Relaxed structures: Fd-3m Si(110) on R-3c Ga2O3(01-12)

4 cells of Si(110) on 3 of Ga2O3(01-12), with [001] along [01-1-1]; the film is strained by −2.1% and −2.6% in the plane and +1.5% along its normal. The learned potential PET-MAD placed the film on the substrate, for up to three pairs of terminations. DFT then relaxed up to 6 Å on each side of the interface, with the rest of the substrate held and the rest of the film rigid, and the same atoms of each slab alone.

The interface (Ga60H8O90Si96), relaxed in r2SCAN+rVV10:
254
Lattice="0 5.3197 0 -14.9564 0 0 0 0 56" pbc="T T F"
O -13.194 0.865 7.243
O -8.208 0.865 7.243
O -3.223 0.865 7.243
O -14.223 3.525 7.244
O -9.237 3.525 7.244
O -4.252 3.525 7.244
Ga -12.637 2.64 7.669
Ga -7.651 2.64 7.669
Ga -2.666 2.64 7.669
Ga -14.779 5.299 7.668
Ga -9.793 5.299 7.668
Ga -4.808 5.299 7.668
O -10.928 1.434 8.233
O -5.942 1.434 8.233
O -0.957 1.434 8.233
O -11.503 4.095 8.232
O -6.517 4.095 8.232
O -1.532 4.095 8.232
Ga -12.418 0.275 9.044
Ga -7.432 0.275 9.044
Ga -2.447 0.275 9.044
Ga -10.014 2.933 9.044
Ga -5.028 2.933 9.044
Ga -0.043 2.933 9.044
O -13.243 2.186 9.476
O -8.258 2.186 9.476
O -3.272 2.186 9.476
O -14.172 4.846 9.475
O -9.186 4.846 9.475
O -4.201 4.846 9.475
O -11.696 0.429 10.829
O -6.71 0.429 10.829
O -1.725 0.429 10.829
O -10.737 3.087 10.829
O -5.751 3.087 10.829
O -0.766 3.087 10.829
Ga -12.466 2.326 11.201
Ga -7.48 2.326 11.201
Ga -2.495 2.326 11.201
Ga -14.954 4.985 11.199
Ga -9.968 4.985 11.199
Ga -4.983 4.985 11.199
O -13.976 1.133 11.958
O -8.991 1.133 11.958
O -4.005 1.133 11.958
O -13.444 3.793 11.958
O -8.458 3.793 11.958
O -3.473 3.793 11.958
Ga -9.971 2.605 12.722
Ga -4.986 2.605 12.722
Ga 0 2.605 12.722
Ga -12.464 5.265 12.722
Ga -7.478 5.265 12.722
Ga -2.493 5.265 12.722
O -11.707 1.842 13.059
O -6.722 1.842 13.059
O -1.736 1.842 13.059
O -10.727 4.502 13.059
O -5.742 4.502 13.059
O -0.756 4.502 13.059
O -13.22 0.101 14.487
O -8.235 0.101 14.487
O -3.249 0.101 14.487
O -14.2 2.76 14.487
O -9.215 2.76 14.487
O -4.229 2.76 14.487
Ga -12.464 1.997 14.824
Ga -7.478 1.997 14.824
Ga -2.493 1.997 14.824
Ga -9.971 4.657 14.824
Ga -4.986 4.657 14.824
Ga 0 4.657 14.824
O -10.951 0.809 15.588
O -5.966 0.809 15.588
O -0.98 0.809 15.588
O -11.484 3.469 15.588
O -6.498 3.469 15.588
O -1.513 3.469 15.588
Ga -9.971 2.281 16.353
Ga -4.986 2.281 16.353
Ga 0 2.281 16.353
Ga -12.464 4.941 16.353
Ga -7.478 4.941 16.353
Ga -2.493 4.941 16.353
O -13.22 1.518 16.69
O -8.235 1.518 16.69
O -3.249 1.518 16.69
O -14.2 4.178 16.69
O -9.215 4.178 16.69
O -4.229 4.178 16.69
O -10.727 2.437 18.118
O -5.742 2.437 18.118
O -0.756 2.437 18.118
O -11.707 5.097 18.118
O -6.722 5.097 18.118
O -1.736 5.097 18.118
Ga -12.464 1.674 18.455
Ga -7.478 1.674 18.455
Ga -2.493 1.674 18.455
Ga -9.971 4.333 18.455
Ga -4.986 4.333 18.455
Ga 0 4.333 18.455
O -13.949 0.46 19.199
O -9.001 0.495 19.248
O -4.013 0.492 19.173
O -13.43 3.145 19.184
O -3.489 3.129 19.199
O -8.449 3.139 19.27
Ga -14.931 1.927 19.891
Ga -2.517 4.6 19.913
Ga -4.982 1.955 19.986
Ga -12.456 4.602 20.019
Ga -7.485 4.622 20.047
Ga -9.962 1.957 20.058
O -6.71 1.195 20.346
O -1.682 1.18 20.261
O -0.814 3.837 20.272
O -11.718 1.187 20.397
O -10.708 3.826 20.362
O -5.721 3.865 20.372
O -14.269 2.101 21.629
O -3.202 4.834 21.644
O -4.141 1.99 21.695
O -13.33 4.583 21.713
O -8.231 4.833 21.805
O -9.195 2.109 21.924
Ga -2.411 1.232 21.973
Ga -0.102 3.805 21.999
Ga -7.474 1.331 22.119
Ga -12.527 1.642 22.067
Ga -4.93 4.216 22.08
Ga -9.855 3.959 22.156
O -10.849 0.087 22.871
O -6.532 2.809 22.912
O -11.402 2.901 22.921
O -6.018 0.225 22.951
O -1.433 2.5 22.983
O -1.06 5.13 23.02
Ga -4.964 1.822 23.427
Ga -12.439 4.512 23.408
O -13.197 0.946 23.676
O -4.169 3.594 23.679
Ga -10.098 1.468 23.884
Ga -0.072 1.104 23.998
Ga -2.365 3.92 23.987
Ga -7.152 4.321 24.156
O -9.064 3.693 24.392
O -8.14 0.887 24.525
O -3.812 0.998 24.622
O -13.661 3.803 24.56
Si -7.764 1.661 26.022
Si -11.298 1.895 25.971
Si -3.951 1.875 26.038
Si -13.332 3.052 25.994
Si -9.428 3.247 26.014
Si -5.971 3.171 26.007
Si -0.285 1.781 26.231
Si -2.072 3.235 26.22
Si -11.371 0.562 27.918
Si -13.215 4.45 27.907
Si -7.645 0.477 28.017
Si -4.019 0.512 27.962
Si -5.838 4.383 28.009
Si -9.518 4.512 27.969
Si -0.17 0.433 28.081
Si -2.114 4.528 28.103
Si -11.406 1.793 29.916
Si -7.674 1.815 29.933
Si -3.958 1.778 29.932
Si -0.163 1.827 29.947
Si -13.245 3.191 29.904
Si -9.551 3.168 29.904
Si -5.801 3.149 29.969
Si -2.084 3.132 29.959
Si -11.409 0.504 31.879
Si -7.67 0.504 31.879
Si -3.931 0.504 31.879
Si -0.192 0.504 31.879
Si -13.278 4.461 31.879
Si -9.539 4.461 31.879
Si -5.8 4.461 31.879
Si -2.061 4.461 31.879
Si -11.409 1.801 33.828
Si -7.67 1.801 33.828
Si -3.931 1.801 33.828
Si -0.192 1.801 33.828
Si -13.279 3.164 33.828
Si -9.54 3.164 33.828
Si -5.801 3.164 33.828
Si -2.061 3.164 33.828
Si -11.409 0.504 35.776
Si -7.67 0.504 35.776
Si -3.931 0.504 35.776
Si -0.192 0.504 35.776
Si -13.278 4.461 35.776
Si -9.539 4.461 35.776
Si -5.8 4.461 35.776
Si -2.061 4.461 35.776
Si -11.409 1.801 37.724
Si -7.67 1.801 37.724
Si -3.931 1.801 37.724
Si -0.192 1.801 37.724
Si -13.279 3.164 37.724
Si -9.54 3.164 37.724
Si -5.801 3.164 37.724
Si -2.061 3.164 37.724
Si -11.409 0.504 39.673
Si -7.67 0.504 39.673
Si -3.931 0.504 39.673
Si -0.192 0.504 39.673
Si -13.278 4.461 39.673
Si -9.539 4.461 39.673
Si -5.8 4.461 39.673
Si -2.061 4.461 39.673
Si -11.409 1.801 41.621
Si -7.67 1.801 41.621
Si -3.931 1.801 41.621
Si -0.192 1.801 41.621
Si -13.279 3.164 41.621
Si -9.54 3.164 41.621
Si -5.801 3.164 41.621
Si -2.061 3.164 41.621
Si -11.406 0.503 43.562
Si -7.667 0.503 43.562
Si -3.928 0.503 43.562
Si -0.189 0.503 43.562
Si -13.276 4.466 43.562
Si -9.537 4.466 43.562
Si -5.798 4.466 43.562
Si -2.059 4.466 43.562
Si -11.403 1.803 45.503
Si -7.664 1.803 45.503
Si -3.925 1.803 45.503
Si -0.186 1.803 45.503
Si -13.272 3.17 45.504
Si -9.533 3.17 45.504
Si -5.794 3.17 45.504
Si -2.055 3.17 45.504
Si -11.402 0.506 47.445
Si -7.663 0.506 47.445
Si -3.924 0.506 47.445
Si -0.185 0.506 47.445
Si -13.273 4.47 47.446
Si -9.534 4.47 47.446
Si -5.794 4.47 47.446
Si -2.055 4.47 47.446
H -11.403 1.415 48.63
H -7.664 1.415 48.63
H -3.925 1.415 48.63
H -0.186 1.415 48.63
H -13.268 3.56 48.63
H -9.529 3.56 48.63
H -5.79 3.56 48.63
H -2.051 3.56 48.63

The strained slab of Fd-3m Si(110) alone (H8Si96), relaxed in r2SCAN+rVV10:
104
Lattice="0 5.3197 0 -14.9564 0 0 0 0 36" pbc="T T F"
Si -13.199 3.292 6.553
Si -9.459 3.291 6.554
Si -5.719 3.292 6.553
Si -1.98 3.293 6.552
Si -11.329 2.156 7.322
Si -7.588 2.156 7.323
Si -3.849 2.156 7.321
Si -0.111 2.156 7.322
Si -13.197 4.321 8.712
Si -9.457 4.32 8.714
Si -5.717 4.321 8.713
Si -1.978 4.321 8.711
Si -11.327 0.382 8.807
Si -7.587 0.382 8.808
Si -3.848 0.383 8.807
Si -0.109 0.383 8.807
Si -13.195 3.071 10.717
Si -9.456 3.07 10.718
Si -5.717 3.071 10.718
Si -1.978 3.072 10.717
Si -11.326 1.695 10.757
Si -7.587 1.695 10.757
Si -3.847 1.696 10.757
Si -0.109 1.696 10.757
Si -11.326 0.389 12.694
Si -7.587 0.389 12.694
Si -3.848 0.389 12.694
Si -0.109 0.389 12.694
Si -13.195 4.346 12.693
Si -9.456 4.346 12.693
Si -5.717 4.346 12.693
Si -1.978 4.346 12.693
Si -11.326 1.687 14.642
Si -7.587 1.687 14.642
Si -3.848 1.687 14.642
Si -0.108 1.687 14.642
Si -13.196 3.049 14.642
Si -9.457 3.049 14.642
Si -5.718 3.049 14.642
Si -1.978 3.049 14.642
Si -11.326 0.389 16.59
Si -7.587 0.389 16.59
Si -3.848 0.389 16.59
Si -0.109 0.389 16.59
Si -13.195 4.346 16.59
Si -9.456 4.346 16.59
Si -5.717 4.346 16.59
Si -1.978 4.346 16.59
Si -11.326 1.687 18.539
Si -7.587 1.687 18.539
Si -3.848 1.687 18.539
Si -0.108 1.687 18.539
Si -13.196 3.049 18.539
Si -9.457 3.049 18.539
Si -5.718 3.049 18.539
Si -1.978 3.049 18.539
Si -11.326 0.389 20.487
Si -7.587 0.389 20.487
Si -3.848 0.389 20.487
Si -0.109 0.389 20.487
Si -13.195 4.346 20.487
Si -9.456 4.346 20.487
Si -5.717 4.346 20.487
Si -1.978 4.346 20.487
Si -11.326 1.687 22.436
Si -7.587 1.687 22.436
Si -3.848 1.687 22.436
Si -0.108 1.687 22.436
Si -13.196 3.049 22.436
Si -9.457 3.049 22.436
Si -5.718 3.049 22.436
Si -1.978 3.049 22.436
Si -11.323 0.389 24.376
Si -7.584 0.389 24.376
Si -3.845 0.389 24.376
Si -0.106 0.389 24.376
Si -13.193 4.352 24.376
Si -9.454 4.352 24.376
Si -5.715 4.352 24.376
Si -1.976 4.352 24.376
Si -11.32 1.688 26.317
Si -7.581 1.688 26.317
Si -3.842 1.688 26.317
Si -0.103 1.688 26.317
Si -13.189 3.055 26.318
Si -9.45 3.055 26.318
Si -5.711 3.055 26.318
Si -1.972 3.055 26.318
Si -11.319 0.392 28.259
Si -7.58 0.392 28.259
Si -3.841 0.392 28.259
Si -0.102 0.392 28.259
Si -13.19 4.356 28.26
Si -9.451 4.356 28.26
Si -5.711 4.356 28.26
Si -1.972 4.356 28.26
H -11.32 1.301 29.445
H -7.581 1.301 29.445
H -3.842 1.301 29.445
H -0.103 1.301 29.445
H -13.185 3.446 29.445
H -9.446 3.446 29.445
H -5.707 3.446 29.445
H -1.968 3.446 29.445
